Relaxed structures from a DFT study of Tc on Ga's site in InGaZnO4 (P2/m)

They can include metastable forms and reference structures, such as a clean host or a free molecule. Learned potentials proposed many of the starting structures, and made any amorphous part.

A periodic cell (Ga23In24O96TcZn24, charge +2, net moment 2 μB), relaxed in HSE06:
168
Lattice="-9.4983 3.2922 -8.6329 -2.0037 -9.8765 8.6329 -7.7547 6.5843 8.6329" pbc="T T T"
O -11.44 4.927 -5.453
O -8.615 3.292 -5.32
In -7.62 1.645 -4.305
In -10.48 3.317 -4.252
In -10.478 -0.03 -4.244
O -6.623 -0.006 -3.313
O -12.397 3.287 -3.318
O -9.539 -1.672 -3.179
O -9.547 1.646 -3.189
Zn -12.444 -0.004 -1.311
Zn -6.689 -0.008 -1.326
Zn -12.447 3.291 -1.317
Zn -6.685 3.289 -1.326
Zn -12.446 6.587 -1.329
Ga -15.316 8.227 -1.252
Ga -9.551 -1.653 -1.224
Ga -9.548 1.64 -1.231
Ga -3.793 1.631 -1.245
Ga -9.55 4.946 -1.237
O -10.461 -0.006 -1.071
O -10.461 3.294 -1.059
O -10.467 -3.299 -1.035
O -4.676 -0.053 -0.971
O -7.705 -1.649 -0.924
O -13.465 1.645 -0.947
O -7.701 1.639 -0.937
O -13.471 4.942 -0.933
O -9.543 -4.926 0.934
O -9.546 -1.638 0.923
O -9.545 1.636 0.908
O -3.807 1.656 0.938
O -15.296 4.919 0.927
O -9.541 4.934 0.924
O -15.287 8.226 0.944
O -12.539 -3.269 1.046
O -6.8 -3.288 1.043
O -12.538 0.005 1.026
O -6.799 0.001 1.037
O -12.545 3.285 1.032
O -6.788 3.286 1.031
O -12.547 6.582 1.041
O -1.067 -0.045 1.113
Ga -7.702 -4.939 1.248
O -3.723 -1.642 1.162
Ga -13.453 1.642 1.236
Ga -7.709 1.652 1.235
Ga -13.447 4.93 1.222
Zn -10.558 -3.277 1.332
Ga -13.454 -1.625 1.252
Ga -7.711 -1.641 1.254
Tc -1.945 -1.647 1.254
Zn -10.568 0.001 1.332
Zn -10.565 3.285 1.281
Zn -10.47 -6.577 1.352
Zn -4.872 -3.372 1.355
Zn -4.875 0.087 1.357
Zn -16.217 6.568 1.359
O -7.699 -4.938 3.189
O -13.452 -1.64 3.193
O -7.705 -1.638 3.194
O -1.917 -1.648 3.197
O -13.455 1.632 3.186
O -7.703 1.647 3.182
O -13.46 4.935 3.172
O -7.685 4.935 3.161
O -13.456 8.244 3.183
O -10.605 -3.288 3.314
O -4.851 -3.286 3.32
O -10.615 0.002 3.316
O -4.856 -0.001 3.323
O -16.349 3.283 3.33
O -10.607 3.277 3.271
O -4.846 3.291 3.311
O -16.362 6.577 3.322
O -10.605 6.599 3.271
In -9.615 4.938 4.198
In -12.509 6.596 4.248
In -6.752 -6.584 4.332
In -9.623 -4.929 4.317
In -3.881 -4.944 4.334
In -12.5 -3.278 4.316
In -6.763 -3.291 4.325
In -15.376 -1.646 4.321
In -9.632 -1.639 4.326
In -12.504 0.003 4.335
In -6.768 0.006 4.332
In -15.376 1.638 4.333
In -9.633 1.647 4.291
In -3.881 1.65 4.328
In -12.509 3.276 4.252
In -6.75 3.292 4.292
In -15.367 4.925 4.333
In -3.911 -1.646 4.368
O -8.656 -6.583 5.318
O -2.904 -6.601 5.324
O -14.399 -3.297 5.317
O -8.657 -3.286 5.322
O -2.898 -3.288 5.315
O -14.402 -0.003 5.332
O -8.668 0.023 5.331
O -14.371 3.286 5.331
O -8.669 3.317 5.286
O -11.549 -4.92 5.449
O -5.806 -4.939 5.441
O -11.557 -1.638 5.448
O -5.821 -1.642 5.447
O -5.818 1.66 5.447
O -11.536 4.937 5.36
O -5.794 -8.264 5.454
O -17.316 1.622 5.454
O -11.545 1.681 5.46
Zn -8.686 3.276 7.22
Ga -11.572 4.938 7.208
Zn -8.685 6.596 7.22
Zn -2.942 -6.588 7.314
Zn -8.691 -3.287 7.309
Zn -14.446 0.002 7.317
Zn -8.695 0.004 7.316
Zn -14.446 3.294 7.313
Ga -5.803 -4.942 7.389
Ga -11.554 -1.635 7.39
Ga -5.813 -1.649 7.401
Ga -17.312 1.644 7.393
Ga -5.817 1.642 7.39
Ga -11.548 1.662 7.392
O -6.702 -6.602 7.581
O -12.469 -3.283 7.599
O -6.715 -3.299 7.586
O -18.25 -0.007 7.64
O -12.457 0.022 7.591
O -6.723 0 7.589
O -6.75 3.294 7.635
O -9.709 -4.939 7.705
O -3.961 -4.948 7.693
O -15.48 -1.646 7.705
O -9.712 -1.638 7.706
O -15.469 1.65 7.71
O -12.431 3.345 7.671
O -3.945 -8.271 7.771
O -9.699 1.686 7.777
O -9.761 4.936 7.782
O -5.792 -4.937 9.555
O -5.794 -1.651 9.555
O -11.542 -1.638 9.557
O -11.56 1.637 9.581
O -8.785 -3.296 9.67
O -14.546 0.002 9.665
O -8.784 -0.02 9.685
Ga -9.696 -4.941 9.84
O -8.819 3.333 9.755
Ga -3.989 -8.148 9.896
Zn -12.566 -3.289 9.91
Ga -9.702 -1.666 9.87
Ga -15.441 -1.646 9.864
Ga -9.738 1.563 9.904
Zn -6.828 -6.557 9.957
Zn -6.811 -3.294 9.956
Zn -12.58 -0.022 9.963
Zn -6.805 -0.019 9.976
O -9.703 -1.651 11.821
O -9.695 1.65 11.823
O -6.849 -3.296 11.947
O -12.614 0.003 11.95
In -8.75 -3.299 12.925
In -11.633 -1.647 12.922
In -8.752 -0.019 12.962
O -10.671 -3.319 13.919
O -7.827 -4.943 14.081

A periodic cell (Ga23In24O96TcZn24, charge +1, net moment 3 μB), relaxed in HSE06:
168
Lattice="-9.4983 3.2922 -8.6329 -2.0037 -9.8765 8.6329 -7.7547 6.5843 8.6329" pbc="T T T"
O -11.458 4.967 -5.414
O -8.611 3.298 -5.322
In -10.479 -0.029 -4.264
In -7.625 1.645 -4.316
In -10.481 3.32 -4.271
O -6.634 -0.004 -3.309
O -12.392 3.282 -3.32
O -9.537 -1.664 -3.172
O -9.544 1.647 -3.186
Zn -12.44 0.01 -1.321
Zn -6.676 -0.004 -1.322
Ga -3.801 1.654 -1.255
Zn -12.442 3.29 -1.321
Zn -6.691 3.291 -1.332
Zn -12.456 6.589 -1.312
Ga -9.544 -1.647 -1.222
Ga -9.543 1.643 -1.235
Ga -9.553 4.943 -1.234
Ga -15.331 8.227 -1.243
O -10.46 -0.001 -1.056
O -10.461 3.291 -1.051
O -10.466 -3.289 -1.033
O -4.674 -0.027 -1.003
O -7.697 -1.646 -0.921
O -7.697 1.639 -0.932
O -13.466 1.651 -0.939
O -13.468 4.933 -0.934
O -9.535 -4.917 0.932
O -9.531 -1.636 0.926
O -9.534 1.64 0.917
O -3.8 1.677 0.933
O -15.292 4.912 0.932
O -9.546 4.935 0.928
O -15.332 8.225 0.946
O -6.769 -3.289 1.039
O -12.542 -3.24 1.042
O -3.725 -1.638 1.034
O -12.536 0.016 1.038
O -6.77 0.001 1.041
O -12.54 3.289 1.041
O -6.79 3.287 1.041
O -12.559 6.583 1.041
O -1.066 0.136 1.079
Ga -7.691 -4.931 1.242
Tc -1.848 -1.65 1.22
Ga -7.687 -1.643 1.242
Ga -7.693 1.642 1.239
Ga -13.455 1.65 1.244
Ga -13.45 4.93 1.238
Zn -10.533 -6.549 1.332
Zn -10.56 -3.273 1.327
Zn -4.801 -3.324 1.329
Ga -13.46 -1.609 1.255
Zn -10.56 0.003 1.328
Zn -4.805 0.039 1.332
Zn -10.56 3.283 1.304
Zn -16.281 6.543 1.341
O -7.697 -4.933 3.184
O -13.462 -1.632 3.199
O -7.696 -1.645 3.184
O -1.869 -1.648 3.184
O -13.461 1.642 3.191
O -7.701 1.642 3.186
O -13.452 4.933 3.188
O -7.697 4.931 3.179
O -13.467 8.234 3.181
O -10.612 -3.287 3.312
O -4.838 -3.286 3.31
O -10.613 0 3.313
O -4.84 0.001 3.315
O -16.355 3.286 3.331
O -10.606 3.28 3.293
O -4.854 3.297 3.319
O -16.358 6.573 3.322
O -10.61 6.587 3.292
In -6.758 -6.583 4.315
In -9.625 -4.929 4.31
In -3.881 -4.944 4.33
In -12.507 -3.272 4.335
In -6.751 -3.29 4.311
In -15.385 -1.642 4.327
In -9.629 -1.645 4.313
In -3.888 -1.645 4.334
In -12.51 0.004 4.326
In -6.754 -0.001 4.312
In -15.38 1.642 4.334
In -9.632 1.639 4.307
In -3.881 1.655 4.335
In -12.505 3.282 4.286
In -6.755 3.288 4.306
In -15.371 4.928 4.333
In -9.621 4.934 4.252
In -12.509 6.59 4.281
O -8.658 -6.581 5.312
O -2.908 -6.596 5.328
O -14.412 -3.281 5.337
O -8.651 -3.289 5.313
O -2.893 -3.278 5.312
O -14.409 0 5.335
O -8.653 0 5.313
O -14.382 3.289 5.335
O -8.664 3.298 5.304
O -5.819 -8.247 5.437
O -5.806 -4.936 5.433
O -11.557 -1.638 5.446
O -5.806 -1.645 5.438
O -5.812 1.648 5.444
O -11.563 1.659 5.444
O -11.53 4.936 5.413
O -11.547 -4.921 5.453
O -17.313 1.63 5.459
Zn -2.948 -6.563 7.314
Zn -8.695 -3.298 7.3
Zn -14.457 -0.004 7.32
Zn -8.698 -0.026 7.301
Zn -8.688 3.229 7.26
Zn -14.431 3.294 7.32
Ga -11.542 4.938 7.297
Zn -8.689 6.641 7.262
Ga -5.807 -4.933 7.382
Ga -11.56 -1.646 7.391
Ga -5.81 -1.649 7.389
Ga -11.554 1.638 7.384
Ga -5.812 1.633 7.389
Ga -17.308 1.653 7.401
O -6.715 -6.582 7.576
O -12.476 -3.29 7.597
O -6.72 -3.292 7.582
O -18.238 0.005 7.625
O -12.474 0.001 7.59
O -6.724 -0.007 7.587
O -12.427 3.319 7.637
O -6.735 3.28 7.615
O -3.97 -8.214 7.69
O -9.714 -4.942 7.707
O -3.968 -4.92 7.69
O -9.72 -1.662 7.701
O -15.496 -1.645 7.722
O -9.718 1.622 7.693
O -15.463 1.654 7.71
O -9.69 4.933 7.765
O -5.797 -4.93 9.559
O -11.55 -1.65 9.562
O -5.795 -1.653 9.56
O -11.552 1.617 9.571
O -8.791 -3.308 9.68
O -8.79 -0.053 9.686
O -14.558 -0.004 9.672
O -8.812 3.151 9.714
Ga -3.985 -8.123 9.92
Ga -9.704 -4.947 9.86
Zn -12.577 -3.294 9.934
Ga -9.712 -1.683 9.883
Ga -15.478 -1.647 9.867
Ga -9.732 1.536 9.923
Zn -6.828 -6.559 9.963
Zn -6.817 -3.291 9.963
Zn -12.586 -0.022 9.961
Zn -6.814 -0.021 9.974
O -9.713 -1.661 11.833
O -12.615 -0.003 11.948
O -9.709 1.619 11.856
O -6.859 -3.292 11.953
In -8.759 -3.299 12.943
In -11.64 -1.648 12.945
In -8.757 -0.02 12.973
O -10.671 -3.312 13.941
O -7.83 -4.941 14.086

A periodic cell (Ga23In24O96TcZn24, net moment 4 μB), relaxed in HSE06:
168
Lattice="-9.4983 3.2922 -8.6329 -2.0037 -9.8765 8.6329 -7.7547 6.5843 8.6329" pbc="T T T"
O -11.458 4.966 -5.421
O -8.599 3.294 -5.318
In -10.483 -0.018 -4.288
In -7.622 1.645 -4.32
In -10.484 3.311 -4.291
O -6.654 -0.002 -3.31
O -12.392 3.285 -3.324
O -9.545 -1.655 -3.178
O -9.544 1.647 -3.187
Zn -12.441 0.019 -1.33
Zn -6.691 0.009 -1.32
Ga -3.814 1.674 -1.266
Zn -12.439 3.293 -1.328
Zn -6.697 3.296 -1.334
Zn -12.447 6.583 -1.318
Ga -9.547 -1.645 -1.231
Ga -9.551 1.651 -1.241
Ga -9.553 4.938 -1.239
Ga -15.31 8.226 -1.241
O -4.715 0.038 -1.082
O -10.463 3.294 -1.055
O -10.465 -3.289 -1.04
O -10.462 0.004 -1.047
O -7.701 -1.645 -0.926
O -13.465 1.657 -0.937
O -7.711 1.654 -0.929
O -13.456 4.932 -0.943
O -3.92 -1.643 0.836
O -9.531 -4.921 0.926
O -9.537 -1.64 0.923
O -9.547 1.654 0.928
O -3.802 1.674 0.934
O -15.27 4.913 0.937
O -9.548 4.934 0.933
O -15.303 8.225 0.935
O -6.791 -3.298 1.036
O -12.545 -3.229 1.036
O -12.539 0.023 1.045
O -6.8 0.012 1.044
O -0.986 0.217 1.016
O -12.532 3.294 1.044
O -12.543 6.578 1.043
O -6.797 3.293 1.052
Ga -7.694 -4.938 1.239
Ga -13.462 -1.604 1.246
Ga -7.69 -1.645 1.234
Tc -1.751 -1.649 1.189
Ga -7.706 1.65 1.247
Zn -10.537 -6.563 1.329
Zn -10.563 -3.284 1.318
Zn -4.81 -3.304 1.317
Zn -10.558 0.004 1.319
Zn -4.816 0.015 1.316
Ga -13.454 1.66 1.252
Zn -10.562 3.292 1.343
Ga -13.438 4.932 1.263
Zn -16.283 6.552 1.333
O -7.698 -4.936 3.184
O -13.463 -1.634 3.192
O -7.694 -1.65 3.179
O -1.883 -1.646 3.191
O -7.706 1.648 3.194
O -13.458 1.657 3.194
O -13.436 4.936 3.209
O -7.712 4.934 3.204
O -13.456 8.221 3.189
O -10.61 -3.293 3.305
O -4.839 -3.288 3.307
O -10.603 -0.004 3.304
O -4.841 0.001 3.307
O -16.361 3.292 3.316
O -10.606 3.293 3.329
O -4.859 3.298 3.316
O -16.353 6.577 3.319
O -10.609 6.575 3.327
In -6.756 -6.582 4.298
In -9.625 -4.934 4.309
In -3.878 -4.939 4.318
In -12.506 -3.279 4.327
In -6.748 -3.29 4.306
In -15.386 -1.642 4.321
In -9.627 -1.649 4.303
In -3.876 -1.643 4.312
In -12.509 0.001 4.303
In -6.75 -0.003 4.303
In -15.381 1.646 4.318
In -9.63 1.638 4.322
In -3.879 1.653 4.322
In -12.5 3.293 4.349
In -6.756 3.289 4.322
In -15.375 4.933 4.321
In -9.631 4.935 4.337
In -12.501 6.581 4.345
O -8.652 -6.582 5.312
O -2.904 -6.582 5.324
O -14.409 -3.283 5.327
O -8.649 -3.293 5.309
O -2.894 -3.279 5.31
O -14.407 0.001 5.32
O -8.645 -0.015 5.307
O -14.409 3.291 5.325
O -8.654 3.284 5.334
O -5.816 -8.213 5.422
O -11.548 -4.928 5.445
O -5.806 -4.932 5.43
O -11.555 -1.644 5.435
O -5.801 -1.645 5.435
O -17.309 1.643 5.449
O -11.563 1.625 5.424
O -5.805 1.638 5.438
O -11.535 4.937 5.489
Zn -2.949 -6.553 7.31
Zn -8.698 -3.304 7.297
Zn -14.453 -0.009 7.306
Zn -8.698 -0.036 7.296
Zn -8.681 3.216 7.312
Zn -14.442 3.286 7.316
Zn -8.685 6.654 7.313
Ga -5.81 -4.924 7.377
Ga -11.56 -1.659 7.381
Ga -5.806 -1.644 7.383
Ga -17.304 1.649 7.395
Ga -11.564 1.617 7.37
Ga -5.796 1.634 7.386
Ga -11.579 4.938 7.45
O -12.465 3.254 7.55
O -6.726 -6.562 7.583
O -12.471 -3.298 7.585
O -6.723 -3.284 7.582
O -18.21 0.001 7.591
O -12.476 -0.022 7.59
O -6.72 -0.003 7.59
O -6.703 3.279 7.589
O -3.988 -8.183 7.66
O -9.718 -4.942 7.703
O -3.972 -4.906 7.69
O -15.472 -1.65 7.711
O -9.723 -1.673 7.696
O -15.462 1.639 7.7
O -9.733 1.591 7.655
O -9.662 4.934 7.755
O -5.801 -4.925 9.562
O -11.551 -1.664 9.57
O -5.794 -1.649 9.562
O -11.551 1.622 9.564
O -8.734 3.071 9.645
O -8.796 -3.314 9.686
O -8.796 -0.065 9.68
O -14.552 -0.007 9.68
Ga -3.981 -8.127 9.906
Ga -9.712 -4.948 9.889
Ga -15.461 -1.653 9.878
Ga -9.716 -1.687 9.89
Ga -9.727 1.542 9.91
Zn -6.828 -6.565 9.958
Zn -12.572 -3.301 9.973
Zn -6.82 -3.287 9.962
Zn -12.576 -0.018 9.952
Zn -6.817 -0.008 9.959
O -9.715 -1.662 11.838
O -9.71 1.624 11.847
O -6.865 -3.289 11.95
O -12.606 0 11.94
In -8.762 -3.297 12.961
In -11.638 -1.645 12.958
In -8.757 -0.012 12.965
O -10.662 -3.294 13.97
O -7.815 -4.941 14.08

A periodic cell (Ga23In24O96TcZn24, charge +2, net moment 2 μB), relaxed in DD-r2SCAN (24.7% exact exchange):
168
Lattice="-9.4467 3.2725 -8.5453 -1.9887 -9.8174 8.5453 -7.7065 6.545 8.5453" pbc="T T T"
O -11.376 4.896 -5.391
O -8.57 3.273 -5.262
In -7.579 1.636 -4.255
In -10.42 -0.03 -4.187
In -10.422 3.299 -4.195
O -6.585 -0.005 -3.269
O -12.328 3.269 -3.271
O -9.484 -1.664 -3.135
O -9.493 1.637 -3.144
Zn -12.371 -0.004 -1.281
Zn -6.648 -0.007 -1.298
Zn -12.376 3.273 -1.287
Zn -6.645 3.27 -1.298
Zn -12.374 6.55 -1.301
Ga -9.497 -1.644 -1.199
Ga -9.495 1.631 -1.205
Ga -3.773 1.621 -1.22
Ga -9.497 4.918 -1.212
Ga -15.231 8.179 -1.226
O -10.401 -0.006 -1.05
O -10.408 -3.279 -1.014
O -4.648 -0.053 -0.95
O -10.401 3.276 -1.038
O -7.661 -1.638 -0.91
O -13.391 1.636 -0.932
O -7.657 1.629 -0.921
O -13.397 4.915 -0.918
O -9.486 -4.896 0.932
O -9.489 -1.627 0.921
O -9.488 1.627 0.906
O -3.782 1.644 0.936
O -15.208 4.891 0.924
O -9.483 4.907 0.923
O -15.201 8.178 0.941
O -12.466 -3.25 1.039
O -6.76 -3.268 1.035
O -12.466 0.005 1.018
O -6.759 0.001 1.029
O -12.474 3.266 1.024
O -6.748 3.266 1.023
O -12.477 6.544 1.034
O -1.056 -0.039 1.104
Ga -7.656 -4.909 1.236
Ga -13.375 -1.615 1.239
Ga -7.665 -1.631 1.241
O -3.706 -1.632 1.157
Tc -1.933 -1.637 1.247
Ga -13.374 1.632 1.224
Ga -7.661 1.642 1.222
Ga -13.37 4.902 1.209
Zn -10.416 -6.535 1.336
Zn -10.499 -3.257 1.317
Zn -4.844 -3.346 1.339
Zn -10.509 0.002 1.316
Zn -4.846 0.081 1.341
Zn -10.506 3.267 1.264
Zn -16.13 6.528 1.343
O -13.383 4.906 3.142
O -7.637 4.906 3.13
O -7.653 -4.908 3.161
O -13.373 -1.629 3.164
O -7.659 -1.627 3.166
O -1.905 -1.637 3.181
O -13.377 1.622 3.156
O -7.657 1.637 3.152
O -10.545 3.257 3.237
O -10.544 6.562 3.237
O -13.379 8.198 3.154
O -10.543 -3.267 3.283
O -4.821 -3.264 3.291
O -10.553 0.002 3.285
O -4.826 -0.002 3.294
O -16.253 3.264 3.299
O -4.816 3.272 3.281
O -16.269 6.539 3.293
In -12.436 3.258 4.211
In -9.559 4.909 4.154
In -12.436 6.557 4.208
In -6.712 -6.544 4.295
In -9.567 -4.899 4.279
In -3.858 -4.913 4.297
In -12.427 -3.257 4.279
In -6.723 -3.271 4.288
In -15.287 -1.635 4.284
In -9.576 -1.629 4.289
In -3.887 -1.636 4.336
In -12.431 0.004 4.298
In -6.727 0.007 4.294
In -15.287 1.629 4.297
In -9.577 1.638 4.251
In -3.858 1.641 4.292
In -6.71 3.274 4.254
In -15.277 4.897 4.296
O -8.619 3.3 5.238
O -2.886 -6.561 5.28
O -8.605 -6.542 5.274
O -14.314 -3.276 5.274
O -8.606 -3.265 5.278
O -2.881 -3.269 5.275
O -14.317 -0.003 5.289
O -8.617 0.025 5.286
O -14.285 3.267 5.287
O -11.468 4.908 5.309
O -5.759 -8.215 5.407
O -11.48 -4.887 5.405
O -5.771 -4.909 5.396
O -11.49 -1.627 5.403
O -5.789 -1.631 5.403
O -17.215 1.612 5.408
O -11.477 1.674 5.413
O -5.784 1.651 5.401
Ga -11.506 4.909 7.143
Zn -8.637 -3.266 7.249
Zn -8.633 3.257 7.157
Zn -8.631 6.557 7.157
Zn -2.922 -6.549 7.253
Ga -5.769 -4.912 7.327
Ga -11.487 -1.623 7.327
Ga -5.781 -1.639 7.339
Zn -14.359 0.003 7.258
Zn -8.641 0.006 7.255
Ga -17.212 1.635 7.331
Ga -5.784 1.633 7.328
Ga -11.48 1.654 7.329
Zn -14.358 3.274 7.254
O -6.66 -6.563 7.515
O -12.394 -3.262 7.533
O -6.674 -3.279 7.52
O -12.382 0.024 7.524
O -6.682 0.001 7.522
O -9.651 -4.908 7.632
O -3.937 -4.919 7.622
O -15.391 -1.634 7.633
O -9.655 -1.627 7.632
O -18.144 -0.006 7.572
O -15.379 1.641 7.637
O -12.355 3.327 7.604
O -6.711 3.276 7.567
O -3.921 -8.222 7.696
O -9.642 1.678 7.703
O -9.704 4.907 7.702
O -5.754 -4.909 9.466
O -11.47 -1.625 9.467
O -5.756 -1.641 9.465
O -11.486 1.631 9.492
O -8.731 -3.275 9.574
O -14.459 0.004 9.569
O -8.729 -0.019 9.59
Ga -9.634 -4.911 9.741
O -8.76 3.309 9.658
Ga -3.959 -8.1 9.798
Zn -12.493 -3.267 9.805
Ga -9.641 -1.655 9.77
Ga -15.35 -1.634 9.765
Ga -9.674 1.555 9.805
Zn -6.785 -6.52 9.854
Zn -6.77 -3.275 9.854
Zn -12.506 -0.019 9.859
Zn -6.764 -0.019 9.873
O -9.642 -1.64 11.703
O -9.634 1.642 11.709
O -6.804 -3.276 11.829
O -12.537 0.005 11.831
In -8.695 -3.279 12.799
In -11.561 -1.637 12.795
In -8.697 -0.018 12.836
O -10.606 -3.3 13.783
O -7.778 -4.912 13.947

A periodic cell (Ga23In24O96TcZn24, charge +1, net moment 3 μB), relaxed in DD-r2SCAN (24.7% exact exchange):
168
Lattice="-9.4467 3.2725 -8.5453 -1.9887 -9.8174 8.5453 -7.7065 6.545 8.5453" pbc="T T T"
O -11.393 4.937 -5.36
O -8.564 3.278 -5.268
In -7.582 1.636 -4.268
In -10.42 -0.03 -4.214
In -10.422 3.302 -4.22
O -6.596 -0.003 -3.27
O -12.322 3.265 -3.277
O -9.482 -1.656 -3.135
O -9.489 1.638 -3.147
Zn -12.366 0.011 -1.295
Zn -6.634 -0.004 -1.299
Zn -12.368 3.272 -1.296
Zn -6.651 3.272 -1.308
Zn -12.383 6.552 -1.289
Ga -9.489 -1.638 -1.202
Ga -9.488 1.634 -1.214
Ga -3.782 1.645 -1.234
Ga -9.5 4.915 -1.213
Ga -15.244 8.179 -1.223
O -10.405 -3.269 -1.017
O -10.398 -0.001 -1.04
O -4.646 -0.026 -0.989
O -10.398 3.272 -1.035
O -7.652 -1.636 -0.911
O -13.389 1.642 -0.928
O -7.653 1.629 -0.921
O -13.391 4.906 -0.923
O -9.476 -4.887 0.926
O -9.473 -1.626 0.92
O -9.477 1.631 0.911
O -3.777 1.666 0.926
O -15.2 4.882 0.925
O -9.488 4.907 0.923
O -15.243 8.177 0.94
O -6.728 -3.269 1.028
O -12.468 -3.218 1.03
O -3.704 -1.628 1.018
O -12.462 0.017 1.025
O -6.73 0 1.029
O -12.466 3.271 1.028
O -6.75 3.268 1.029
O -12.486 6.546 1.03
O -1.05 0.143 1.061
Ga -7.643 -4.901 1.226
Ga -13.379 -1.598 1.237
Ga -7.64 -1.633 1.226
Tc -1.83 -1.64 1.206
Ga -13.374 1.642 1.227
Ga -7.646 1.632 1.223
Ga -13.368 4.902 1.221
Zn -10.472 -6.507 1.314
Zn -10.5 -3.253 1.308
Zn -4.774 -3.301 1.31
Zn -10.499 0.003 1.308
Zn -4.778 0.037 1.313
Zn -10.499 3.264 1.285
Zn -16.186 6.502 1.323
O -7.65 4.902 3.145
O -13.387 8.187 3.148
O -7.65 -4.903 3.152
O -13.381 -1.621 3.165
O -7.649 -1.635 3.151
O -1.858 -1.638 3.164
O -13.381 1.633 3.156
O -7.653 1.632 3.152
O -13.373 4.905 3.153
O -10.549 -3.267 3.277
O -4.807 -3.265 3.276
O -10.549 0 3.277
O -4.809 0 3.281
O -16.258 3.267 3.294
O -10.542 3.26 3.257
O -4.823 3.277 3.283
O -16.262 6.535 3.288
O -10.547 6.549 3.257
In -12.43 3.264 4.244
In -9.563 4.906 4.21
In -12.435 6.551 4.238
In -6.717 -6.543 4.274
In -9.567 -4.899 4.269
In -3.856 -4.913 4.289
In -12.433 -3.252 4.292
In -6.709 -3.27 4.27
In -15.294 -1.631 4.284
In -9.571 -1.635 4.272
In -3.862 -1.634 4.296
In -12.435 0.005 4.284
In -6.712 0 4.271
In -15.289 1.633 4.291
In -9.574 1.63 4.265
In -3.856 1.645 4.294
In -6.713 3.269 4.264
In -15.279 4.899 4.291
O -2.888 -6.556 5.279
O -8.606 -6.541 5.265
O -14.325 -3.26 5.288
O -8.598 -3.269 5.265
O -2.875 -3.261 5.267
O -14.323 0 5.285
O -8.601 0.001 5.265
O -14.296 3.27 5.285
O -8.611 3.279 5.255
O -5.784 -8.197 5.386
O -11.478 -4.889 5.403
O -5.771 -4.905 5.384
O -11.488 -1.627 5.396
O -5.771 -1.635 5.389
O -17.21 1.621 5.407
O -5.777 1.638 5.394
O -11.494 1.651 5.393
O -11.462 4.907 5.361
Zn -2.925 -6.521 7.25
Zn -8.64 -3.279 7.236
Zn -8.643 -0.027 7.237
Zn -8.633 3.205 7.196
Ga -11.472 4.91 7.232
Zn -8.634 6.606 7.199
Ga -5.773 -4.903 7.316
Ga -11.492 -1.635 7.324
Ga -5.775 -1.639 7.323
Zn -14.369 -0.004 7.255
Ga -17.205 1.643 7.332
Ga -11.488 1.628 7.317
Ga -5.776 1.624 7.322
Zn -14.341 3.275 7.255
O -6.674 -6.542 7.506
O -12.401 -3.27 7.526
O -6.678 -3.272 7.512
O -12.399 0.001 7.518
O -6.681 -0.006 7.516
O -6.692 3.262 7.542
O -3.947 -8.16 7.614
O -9.656 -4.913 7.63
O -3.944 -4.889 7.614
O -9.663 -1.653 7.624
O -15.405 -1.634 7.644
O -18.128 0.006 7.551
O -15.371 1.645 7.632
O -9.662 1.609 7.617
O -12.351 3.3 7.563
O -9.628 4.904 7.676
O -5.758 -4.901 9.465
O -11.477 -1.639 9.468
O -5.755 -1.642 9.465
O -11.48 1.61 9.476
O -8.736 -3.288 9.58
O -8.734 -0.054 9.585
O -14.471 -0.003 9.572
O -8.748 3.125 9.608
Ga -3.956 -8.072 9.813
Ga -9.642 -4.918 9.757
Zn -12.503 -3.272 9.827
Ga -9.65 -1.673 9.778
Ga -15.384 -1.635 9.764
Ga -9.67 1.526 9.816
Zn -6.786 -6.52 9.855
Zn -6.775 -3.271 9.854
Zn -12.512 -0.021 9.853
Zn -6.772 -0.02 9.865
O -9.651 -1.649 11.71
O -9.647 1.611 11.733
O -6.814 -3.271 11.829
O -12.537 -0.001 11.825
In -8.703 -3.279 12.812
In -11.567 -1.637 12.815
In -8.701 -0.019 12.842
O -10.603 -3.291 13.804
O -7.779 -4.911 13.947
